Relaxed structures: R-3m KBiS2(11-20) on P3221 SiO2(10-10)

2 cells of KBiS2(11-20) on 4 of SiO2(10-10), with [1-100] along [1-21-3]; the film is strained by +4.1% and −3.6% in the plane and +0.6% along its normal. The learned potential PET-MAD placed the film on the substrate, for up to three pairs of terminations. DFT then relaxed up to 6 Å on each side of the interface, with the rest of the substrate held and the rest of the film rigid, and the same atoms of each slab alone.

The interface (18 Bi, 18 K, 120 O, 36 S and 60 Si atoms), relaxed in r2SCAN+rVV10:
252
Lattice="4.874 5.3827 0 -9.748 10.7655 0 0 0 53.76" pbc="T T F"
O 0.984 3.945 7.402
O -3.89 9.328 7.402
O 0.984 9.328 7.402
O -3.89 14.711 7.402
O -2.121 6.143 7.64
O 2.752 6.143 7.64
O -6.995 11.526 7.64
O -2.121 11.526 7.64
Si -3.406 5.165 8.191
Si 1.468 5.165 8.191
Si -8.28 10.547 8.191
Si -3.406 10.547 8.191
Si -1.035 1.584 8.409
Si -5.909 6.967 8.409
Si -1.035 6.967 8.409
Si -5.909 12.349 8.409
O 0.406 1.032 8.498
O -4.468 6.415 8.498
O 0.406 6.415 8.498
O -4.468 11.797 8.498
O -1.316 2.802 9.353
O -6.19 8.185 9.353
O -1.316 8.185 9.353
O -6.19 13.567 9.353
O -2.904 4.863 9.755
O 1.97 4.863 9.755
O -7.778 10.246 9.755
O -2.904 10.246 9.755
Si -2.238 3.586 10.451
Si 2.636 3.586 10.451
Si -7.112 8.969 10.451
Si -2.238 8.969 10.451
O 1.626 2.47 11.026
O -3.248 7.852 11.026
O 1.626 7.852 11.026
O -3.248 13.235 11.026
O -1.302 4.16 11.637
O 3.572 4.16 11.637
O -6.176 9.543 11.637
O -1.302 9.543 11.637
O -0.342 1.18 12.16
O -5.216 6.563 12.16
O -0.342 6.563 12.16
O -5.216 11.946 12.16
Si 1.129 1.802 12.405
Si -3.745 7.185 12.405
Si 1.129 7.185 12.405
Si -3.745 12.568 12.405
Si -1.305 5.383 12.706
Si 3.569 5.383 12.706
Si -6.179 10.765 12.706
Si -1.305 10.765 12.706
O -2.782 5.987 12.932
O 2.092 5.987 12.932
O -7.656 11.37 12.932
O -2.782 11.37 12.932
O 1.107 2.984 13.5
O -3.767 8.367 13.5
O 1.107 8.367 13.5
O -3.767 13.75 13.5
O -0.762 4.779 14.098
O 4.112 4.779 14.098
O -5.636 10.161 14.098
O -0.762 10.161 14.098
Si 0.173 3.588 14.666
Si -4.701 8.971 14.666
Si 0.173 8.971 14.666
Si -4.701 14.354 14.666
O -0.762 2.398 15.235
O -5.636 7.781 15.235
O -0.762 7.781 15.235
O -5.636 13.164 15.235
O -3.767 4.193 15.833
O 1.107 4.193 15.833
O -8.641 9.575 15.833
O -3.767 9.575 15.833
O -2.782 6.573 16.401
O 2.092 6.573 16.401
O -7.656 11.956 16.401
O -2.782 11.956 16.401
Si -1.305 1.794 16.627
Si -6.179 7.177 16.627
Si -1.305 7.177 16.627
Si -6.179 12.56 16.627
Si -3.742 5.383 16.927
Si 1.132 5.383 16.927
Si -8.616 10.765 16.927
Si -3.742 10.765 16.927
O -0.345 0.604 17.153
O -5.219 5.987 17.153
O -0.345 5.987 17.153
O -5.219 11.37 17.153
O -1.33 2.984 17.721
O -6.204 8.367 17.721
O -1.33 8.367 17.721
O -6.204 13.75 17.721
O -3.199 4.779 18.319
O 1.675 4.779 18.319
O -8.073 10.161 18.319
O -3.199 10.161 18.319
Si -2.264 3.588 18.887
Si 2.61 3.588 18.887
Si -7.138 8.971 18.887
Si -2.264 8.971 18.887
O 1.675 2.398 19.456
O -3.199 7.781 19.456
O 1.675 7.781 19.456
O -3.199 13.164 19.456
O -1.33 4.193 20.054
O 3.544 4.193 20.054
O -6.204 9.575 20.054
O -1.33 9.575 20.054
O -0.345 1.19 20.622
O -5.219 6.573 20.622
O -0.345 6.573 20.622
O -5.219 11.956 20.622
Si 1.132 1.794 20.848
Si -3.742 7.177 20.848
Si 1.132 7.177 20.848
Si -3.742 12.56 20.848
Si -1.305 5.383 21.148
Si 3.569 5.383 21.148
Si -6.179 10.765 21.148
Si -1.305 10.765 21.148
O -2.782 5.987 21.374
O 2.092 5.987 21.374
O -7.656 11.37 21.374
O -2.782 11.37 21.374
O 1.107 2.984 21.942
O -3.767 8.367 21.942
O 1.107 8.367 21.942
O -3.767 13.75 21.942
O 4.15 4.742 22.51
O -0.706 4.813 22.535
O -5.641 10.126 22.516
O -0.703 10.209 22.528
Si 0.175 3.585 23.104
Si -4.48 9.193 23.133
Si 0.482 9.284 23.109
Si -4.808 14.235 23.109
O -0.769 2.407 23.647
O -5.869 13.13 23.684
O -3.271 4.811 23.829
O -3.434 10.144 23.889
O -5.086 8.203 24.231
O -0.131 8.365 24.249
O 2.581 5.963 24.35
O 1.04 4.036 24.367
O -3.963 14.63 24.413
O -7.116 11.093 24.765
Si -1.138 1.518 24.93
O -2.218 7.026 24.85
O -2.18 12.139 24.875
Si -6.149 12.337 25.091
Si -3.085 5.698 25.158
Si -3.305 11.047 25.214
Si 1.478 5.286 25.285
Si -5.647 7.305 25.428
Si -0.753 7.464 25.393
Si -8.409 10.409 25.427
O 0.126 0.719 25.568
O 0.211 6.202 25.64
O -4.723 11.747 25.611
O -4.541 6.141 25.742
O -1.936 2.322 26.093
O -2.189 4.908 26.249
O -6.959 13.151 26.255
O -2.755 10.159 26.431
O 2.223 4.812 26.662
O 0.165 3.419 26.826
O -5.959 8.159 26.767
O -0.879 8.283 26.782
Si -1.454 3.623 26.925
O -8.081 9.761 26.881
Si 1.77 3.318 27.173
Si -1.957 9.24 27.53
Si -7.226 8.579 27.696
O -3.415 12.835 28.099
O -1.95 3.712 28.432
O -3.071 8.538 28.394
S -1.048 10.641 28.913
K -2.795 6.125 29.014
K -5.019 14.848 28.973
S 1.966 2.804 29.169
Bi -3.717 10.871 29.174
S -6.539 9.521 29.485
S 0.976 6.644 29.637
Bi -1.473 2.102 29.774
K -0.218 8.816 31.37
K -7.344 11.628 31.478
S -4.005 12.076 31.533
S -1.652 3.902 31.584
Bi 1.279 4.878 31.558
Bi -6.017 7.633 31.567
S -3.406 8.279 31.597
S 3.959 5.416 31.767
S -6.538 9.308 33.483
Bi -3.604 10.125 33.539
K -2.524 6.071 33.595
S 0.747 6.577 33.556
S -0.934 10.905 33.599
Bi -1.188 2.026 33.716
S 1.458 2.74 33.741
K -4.924 14.071 33.677
S -1.639 3.933 35.73
Bi 1.146 4.71 35.73
S 3.939 5.494 35.729
Bi -6.165 7.402 35.73
S -3.372 8.186 35.729
K -0.069 8.751 35.73
K -7.38 11.443 35.73
S -4.076 12.007 35.73
Bi -1.291 2.019 37.796
S 1.502 2.803 37.795
K -2.506 6.06 37.796
S 0.798 6.625 37.796
S -6.513 9.316 37.796
Bi -3.728 10.093 37.796
S -0.935 10.877 37.795
K -4.943 14.134 37.796
S -1.639 3.933 39.862
Bi 1.146 4.71 39.862
S 3.939 5.494 39.861
Bi -6.165 7.402 39.862
S -3.372 8.186 39.861
K -0.069 8.751 39.862
K -7.38 11.443 39.862
S -4.076 12.007 39.862
Bi -1.355 1.994 41.804
S 0.865 6.663 41.841
S -6.446 9.355 41.841
Bi -3.792 10.068 41.804
S 1.502 2.811 41.896
S -0.935 10.885 41.896
K -2.509 6.039 41.99
K -4.946 14.114 41.99
K -0.097 8.711 44.006
K -7.408 11.402 44.006
S -1.712 3.885 44.149
S 3.942 5.477 44.106
S -3.369 8.168 44.106
S -4.149 11.96 44.149
Bi 1.157 4.535 44.285
Bi -6.154 7.226 44.285
Bi -1.486 1.932 45.836
Bi -3.923 10.006 45.836
S 1.58 2.782 46.054
S 0.891 6.632 46.08
S -6.42 9.323 46.08
S -0.857 10.856 46.054
K -2.551 6.036 46.36
K -4.988 14.11 46.36

The strained slab of R-3m KBiS2(11-20) alone (18 Bi, 18 K and 36 S atoms), relaxed in r2SCAN+rVV10:
72
Lattice="4.874 5.3827 0 -9.748 10.7655 0 0 0 30.24" pbc="T T F"
K -2.534 6.057 6.558
K -4.97 14.131 6.558
S 0.902 6.653 6.827
S -6.409 9.343 6.828
S 1.603 2.801 6.86
S -0.834 10.876 6.86
Bi -1.485 1.948 7.072
Bi -3.921 10.022 7.072
Bi 1.174 4.545 8.634
Bi -6.137 7.236 8.634
S -1.701 3.9 8.764
S 3.953 5.498 8.807
S -3.358 8.19 8.807
S -4.138 11.974 8.764
K -0.089 8.725 8.901
K -7.399 11.416 8.901
K -2.497 6.057 10.918
K -4.933 14.132 10.918
S 1.522 2.832 11.007
S -0.915 10.907 11.007
Bi -1.345 2.015 11.102
S 0.88 6.688 11.067
S -6.431 9.379 11.067
Bi -3.781 10.089 11.102
S -1.625 3.953 13.052
Bi 1.161 4.73 13.052
S 3.954 5.514 13.051
Bi -6.15 7.422 13.052
S -3.357 8.206 13.051
K -0.054 8.771 13.052
K -7.365 11.463 13.052
S -4.062 12.027 13.052
Bi -1.276 2.039 15.118
S 1.517 2.823 15.117
K -2.491 6.08 15.118
S 0.812 6.645 15.118
S -6.499 9.336 15.118
Bi -3.713 10.113 15.118
S -0.92 10.897 15.117
K -4.928 14.154 15.118
S -1.625 3.953 17.183
Bi 1.161 4.73 17.184
S 3.954 5.514 17.183
Bi -6.15 7.422 17.184
S -3.357 8.206 17.183
K -0.054 8.771 17.183
K -7.365 11.463 17.183
S -4.062 12.027 17.183
Bi -1.341 2.014 19.126
Bi -3.778 10.088 19.126
S 1.517 2.831 19.218
S 0.879 6.683 19.163
S -6.432 9.375 19.163
S -0.92 10.905 19.218
K -2.494 6.059 19.312
K -4.931 14.134 19.312
K -0.082 8.731 21.328
K -7.393 11.422 21.328
S 3.957 5.497 21.428
S -3.354 8.188 21.428
S -1.698 3.905 21.471
S -4.135 11.98 21.471
Bi 1.171 4.555 21.607
Bi -6.14 7.246 21.607
Bi -1.471 1.952 23.157
Bi -3.908 10.027 23.157
S 1.595 2.802 23.376
S 0.905 6.652 23.402
S -6.406 9.343 23.402
S -0.842 10.876 23.376
K -2.537 6.056 23.682
K -4.974 14.13 23.682

The interface (18 Bi, 18 K, 120 O, 36 S and 60 Si atoms), relaxed in r2SCAN+rVV10:
252
Lattice="4.874 5.3827 0 -9.748 10.7655 0 0 0 53.76" pbc="T T F"
O -0.401 4.505 7.114
O -5.275 9.888 7.114
O -0.401 9.888 7.114
O -5.275 15.271 7.114
Si -0.031 3.753 8.365
Si -4.905 9.136 8.365
Si -0.031 9.136 8.365
Si -4.905 14.519 8.365
O -0.739 2.419 8.907
O -5.613 7.802 8.907
O -0.739 7.802 8.907
O -5.613 13.184 8.907
O -3.799 4.196 9.461
O 1.075 4.196 9.461
O -8.673 9.578 9.461
O -3.799 9.578 9.461
O -2.746 6.56 10.051
O 2.128 6.56 10.051
O -7.62 11.943 10.051
O -2.746 11.943 10.051
Si -1.279 1.794 10.297
Si -6.153 7.177 10.297
Si -1.279 7.177 10.297
Si -6.153 12.559 10.297
Si -3.714 5.38 10.573
Si 1.16 5.38 10.573
Si -8.588 10.763 10.573
Si -3.714 10.763 10.573
O -0.319 0.599 10.804
O -5.193 5.982 10.804
O -0.319 5.982 10.804
O -5.193 11.364 10.804
O -1.312 2.972 11.399
O -6.186 8.355 11.399
O -1.312 8.355 11.399
O -6.186 13.738 11.399
O -3.178 4.76 11.956
O 1.696 4.76 11.956
O -8.052 10.143 11.956
O -3.178 10.143 11.956
Si -2.255 3.579 12.56
Si 2.619 3.579 12.56
Si -7.129 8.961 12.56
Si -2.255 8.961 12.56
O 1.676 2.396 13.124
O -3.198 7.778 13.124
O 1.676 7.778 13.124
O -3.198 13.161 13.124
O -1.33 4.193 13.725
O 3.544 4.193 13.725
O -6.204 9.575 13.725
O -1.33 9.575 13.725
O -0.345 1.19 14.293
O -5.219 6.573 14.293
O -0.345 6.573 14.293
O -5.219 11.956 14.293
Si 1.132 1.794 14.519
Si -3.742 7.177 14.519
Si 1.132 7.177 14.519
Si -3.742 12.56 14.519
Si -1.305 5.383 14.819
Si 3.569 5.383 14.819
Si -6.179 10.765 14.819
Si -1.305 10.765 14.819
O -2.782 5.987 15.045
O 2.092 5.987 15.045
O -7.656 11.37 15.045
O -2.782 11.37 15.045
O 1.107 2.984 15.613
O -3.767 8.367 15.613
O 1.107 8.367 15.613
O -3.767 13.75 15.613
O -0.762 4.779 16.211
O 4.112 4.779 16.211
O -5.636 10.161 16.211
O -0.762 10.161 16.211
Si 0.173 3.588 16.779
Si -4.701 8.971 16.779
Si 0.173 8.971 16.779
Si -4.701 14.354 16.779
O -0.762 2.398 17.348
O -5.636 7.781 17.348
O -0.762 7.781 17.348
O -5.636 13.164 17.348
O -3.767 4.193 17.946
O 1.107 4.193 17.946
O -8.641 9.575 17.946
O -3.767 9.575 17.946
O -2.782 6.573 18.514
O 2.092 6.573 18.514
O -7.656 11.956 18.514
O -2.782 11.956 18.514
Si -1.305 1.794 18.74
Si -6.179 7.177 18.74
Si -1.305 7.177 18.74
Si -6.179 12.56 18.74
Si -3.742 5.383 19.04
Si 1.132 5.383 19.04
Si -8.616 10.765 19.04
Si -3.742 10.765 19.04
O -0.345 0.604 19.266
O -5.219 5.987 19.266
O -0.345 5.987 19.266
O -5.219 11.37 19.266
O -1.33 2.984 19.834
O -6.204 8.367 19.834
O -1.33 8.367 19.834
O -6.204 13.75 19.834
O -3.199 4.779 20.432
O 1.675 4.779 20.432
O -8.073 10.161 20.432
O -3.199 10.161 20.432
Si -2.264 3.588 21
Si 2.61 3.588 21
Si -7.138 8.971 21
Si -2.264 8.971 21
O 1.675 2.398 21.569
O -3.199 7.781 21.569
O 1.675 7.781 21.569
O -3.199 13.164 21.569
O -1.33 4.193 22.167
O 3.544 4.193 22.167
O -6.204 9.575 22.167
O -1.33 9.575 22.167
O -0.345 1.19 22.735
O -5.219 6.573 22.735
O -0.345 6.573 22.735
O -5.219 11.956 22.735
Si 1.132 1.794 22.961
Si -3.742 7.177 22.961
Si 1.132 7.177 22.961
Si -3.742 12.56 22.961
Si -1.316 5.396 23.242
Si 3.569 5.375 23.263
Si -6.169 10.771 23.26
Si -1.285 10.76 23.268
O -2.794 5.977 23.47
O 2.09 5.98 23.484
O -7.654 11.366 23.486
O -2.764 11.375 23.488
O 1.083 2.981 24.054
O -3.769 8.34 24.085
O 1.151 8.364 24.053
O -3.87 13.678 24.123
O -0.763 4.833 24.638
O -5.548 10.219 24.641
O -0.663 10.196 24.644
O 4.067 4.729 24.659
Si 0.188 3.671 25.193
Si -4.66 9.012 25.246
Si -4.946 14.164 25.23
Si 0.297 9.032 25.252
O -6.025 12.991 25.597
O -5.743 7.97 25.832
O -0.773 2.555 25.862
O -0.628 7.917 25.919
O -3.493 4.274 26.31
O 1.197 4.316 26.278
O -3.682 9.524 26.435
O -4.133 14.562 26.573
O -2.732 6.801 26.796
O -2.804 11.946 26.84
O 1.925 6.83 27.002
Si -6.448 12.318 27.029
Si -1.389 1.84 27.143
Si -6.2 7.159 27.13
O -7.815 11.424 27.053
Si -3.597 5.551 27.302
O -5.206 5.86 27.318
Si -1.27 7.375 27.321
Si 1.099 5.46 27.425
O 4.215 5.834 27.422
Si -3.753 10.792 27.437
O -5.303 11.239 27.451
Si -8.999 10.444 27.577
O -0.41 5.963 27.665
O -6.541 13.423 28.146
O -1.289 2.815 28.484
O -1.182 8.348 28.542
O -6.095 7.87 28.568
S -3.091 5.309 29.34
Bi 2.298 4.008 29.482
S -3.331 10.493 29.513
S -0.069 2.721 29.647
S -4.24 15.165 29.592
K 0.975 7.769 29.692
K -6.252 10.179 29.742
Bi -0.736 11.462 29.899
K -4.168 12.836 31.496
K -1.304 4.842 31.688
Bi -0.172 0.757 31.902
S -5.685 7.939 31.926
S -7.375 12.322 31.91
S 1.72 5.546 31.982
Bi -2.803 8.711 31.959
S -0.227 9.476 32.055
S -3.304 10.597 33.724
Bi 2.059 3.513 33.774
S -4.849 14.968 33.837
S -0.681 2.656 33.862
Bi -5.311 6.094 33.904
S -2.556 6.826 33.874
K -6.556 10.149 33.924
K 0.965 7.524 34.038
Bi -0.405 0.727 36.018
K -1.621 4.767 36.018
S 1.683 5.332 36.018
S -5.628 8.024 36.018
Bi -2.842 8.801 36.018
S -0.05 9.585 36.017
S -7.361 12.276 36.017
K -4.058 12.842 36.018
S -0.754 2.641 38.084
Bi 2.032 3.418 38.084
Bi -5.279 6.109 38.084
S -2.487 6.894 38.083
K 0.816 7.459 38.084
K -6.495 10.15 38.084
S -3.191 10.715 38.084
S -4.924 14.968 38.083
Bi -0.405 0.727 40.15
K -1.621 4.767 40.15
S 1.683 5.332 40.15
S -5.628 8.024 40.15
Bi -2.842 8.801 40.15
S -0.05 9.585 40.149
S -7.361 12.276 40.149
K -4.058 12.842 40.15
S -0.687 2.68 42.129
Bi 1.967 3.393 42.092
Bi -5.344 6.085 42.092
S -3.124 10.754 42.129
S -2.486 6.902 42.184
S -4.923 14.976 42.184
K 0.814 7.439 42.278
K -6.497 10.13 42.278
K -1.648 4.727 44.294
K -4.085 12.801 44.294
S 1.61 5.285 44.437
S -5.701 7.976 44.437
S -0.047 9.567 44.395
S -7.358 12.258 44.395
Bi -0.395 0.551 44.573
Bi -2.832 8.625 44.573
Bi 1.836 3.331 46.124
Bi -0.601 11.406 46.124
S -2.408 6.872 46.342
S -4.845 14.946 46.342
S -0.661 2.648 46.368
S -3.098 10.723 46.368
K 0.771 7.435 46.648
K -6.54 10.127 46.648
